Relaxed structures from a DFT study of rutile TiO2; (001) film clamped to the lattice of WO2

They can include metastable forms, forms that only their symmetry keeps from distorting, and reference structures, such as a clean host or a free molecule. Many lattices were held, and may come from another functional. Learned potentials proposed many of the starting structures, and made any amorphous part.

A crystal, started in the dimerised rutile structure (WO2), loosely relaxed in PBEsol with the lattice free:
{"group": "P2_1/c", "cell": {"a": 5.538, "b": 4.899, "c": 5.659, "beta": 120.4}, "sites": [["O", "4e", 0.1126, 0.221, 0.2334], ["O", "4e", 0.3909, 0.7, 0.2977], ["W", "4e", 0.2309, 0.5062, 0.5134]]}

A crystal, started in the rutile structure (TiO2), loosely relaxed in PBEsol while clamped as a (001) film:
{"group": "C2", "cell": {"a": 13.396, "b": 6.915, "c": 6.915, "beta": 121.03}, "sites": [["O", "2a", 0, 0.1784, 0], ["O", "2a", 0, 0.5521, 0], ["O", "2b", 0, 0.0599, 0.5], ["O", "2b", 0, 0.6917, 0.5], ["O", "4c", 0.1234, 0.3701, 0.8055], ["O", "4c", 0.1236, 0.369, 0.4331], ["O", "4c", 0.1241, 0.8731, 0.3152], ["O", "4c", 0.1253, 0.8756, 0.9456], ["O", "4c", 0.2492, 0.6778, 0.7445], ["O", "4c", 0.2497, 0.0501, 0.7427], ["Ti", "2a", 0, 0.9123, 0], ["Ti", "2b", 0, 0.3283, 0.5], ["Ti", "4c", 0.1245, 0.8609, 0.5848], ["Ti", "4c", 0.1256, 0.3879, 0.1611], ["Ti", "4c", 0.2485, 0.4003, 0.77]]}

A crystal, started in the rutile structure (TiO2), loosely relaxed in PBEsol while clamped as a (001) film:
{"group": "Cm", "cell": {"a": 9.78, "b": 11.477, "c": 6.915, "beta": 135.0}, "sites": [["O", "2a", 0.001, 0, 0.3313], ["O", "2a", 0.4882, 0, 0.6784], ["O", "2a", 0.4896, 0, 0.3123], ["O", "2a", 0.4962, 0.5, 0.7004], ["O", "4b", 0.176, 0.3747, 0.1922], ["O", "4b", 0.1856, 0.1261, 0.1941], ["O", "4b", 0.3037, 0.125, 0.8147], ["O", "4b", 0.3151, 0.3736, 0.8237], ["O", "4b", 0.493, 0.2495, 0.6985], ["O", "4b", 0.4961, 0.2498, 0.3301], ["Ti", "2a", 0.0157, 0.5, 0.0664], ["Ti", "2a", 0.4741, 0.5, 0.9481], ["Ti", "4b", 0.0287, 0.1261, 0.5247], ["Ti", "4b", 0.4545, 0.1251, 0.4727], ["Ti", "4b", 0.4914, 0.2484, 0.9694]]}

A crystal, started in the rutile structure (TiO2), relaxed in PBEsol while clamped as a (001) film:
{"group": "I-4", "cell": {"a": 6.915, "c": 11.477}, "sites": [["O", "8g", 0.059, 0.2459, 0.9364], ["O", "8g", 0.0593, 0.2507, 0.1884], ["O", "8g", 0.0691, 0.2568, 0.4369], ["O", "8g", 0.0693, 0.2509, 0.6881], ["Ti", "8g", 0.21, 0.7529, 0.1875], ["Ti", "8g", 0.2154, 0.729, 0.9371]]}

A crystal, started in the dimerised rutile structure (WO2), loosely relaxed in r2SCAN+rVV10 with the lattice free:
{"group": "P2_1/c", "cell": {"a": 5.544, "b": 4.903, "c": 5.661, "beta": 120.63}, "sites": [["O", "4e", 0.1145, 0.22, 0.2366], ["O", "4e", 0.3897, 0.6978, 0.2968], ["W", "4e", 0.2292, 0.5072, 0.5147]]}

A crystal, started in the rutile structure (TiO2), relaxed in r2SCAN+rVV10 while clamped as a (001) film:
{"group": "I-4", "cell": {"a": 6.912, "c": 11.505}, "sites": [["O", "8g", 0.0587, 0.246, 0.9363], ["O", "8g", 0.0588, 0.2506, 0.1886], ["O", "8g", 0.0677, 0.2567, 0.4371], ["O", "8g", 0.0683, 0.2505, 0.688], ["Ti", "8g", 0.2114, 0.7533, 0.1875], ["Ti", "8g", 0.2177, 0.7288, 0.9372]]}

A crystal, started in the dimerised rutile structure (WO2), loosely relaxed in LDA with the lattice free:
{"group": "P2_1/c", "cell": {"a": 5.51, "b": 4.87, "c": 5.624, "beta": 120.44}, "sites": [["O", "4e", 0.1128, 0.2207, 0.2334], ["O", "4e", 0.3909, 0.6997, 0.2975], ["W", "4e", 0.2315, 0.5061, 0.5136]]}

A crystal, started in the rutile structure (TiO2), relaxed in LDA while clamped as a (001) film:
{"group": "I-4", "cell": {"a": 6.872, "c": 11.363}, "sites": [["O", "8g", 0.0589, 0.2466, 0.9368], ["O", "8g", 0.0593, 0.2507, 0.188], ["O", "8g", 0.0671, 0.256, 0.4366], ["O", "8g", 0.0672, 0.2508, 0.6883], ["Ti", "8g", 0.2121, 0.7526, 0.1876], ["Ti", "8g", 0.2171, 0.7295, 0.9371]]}
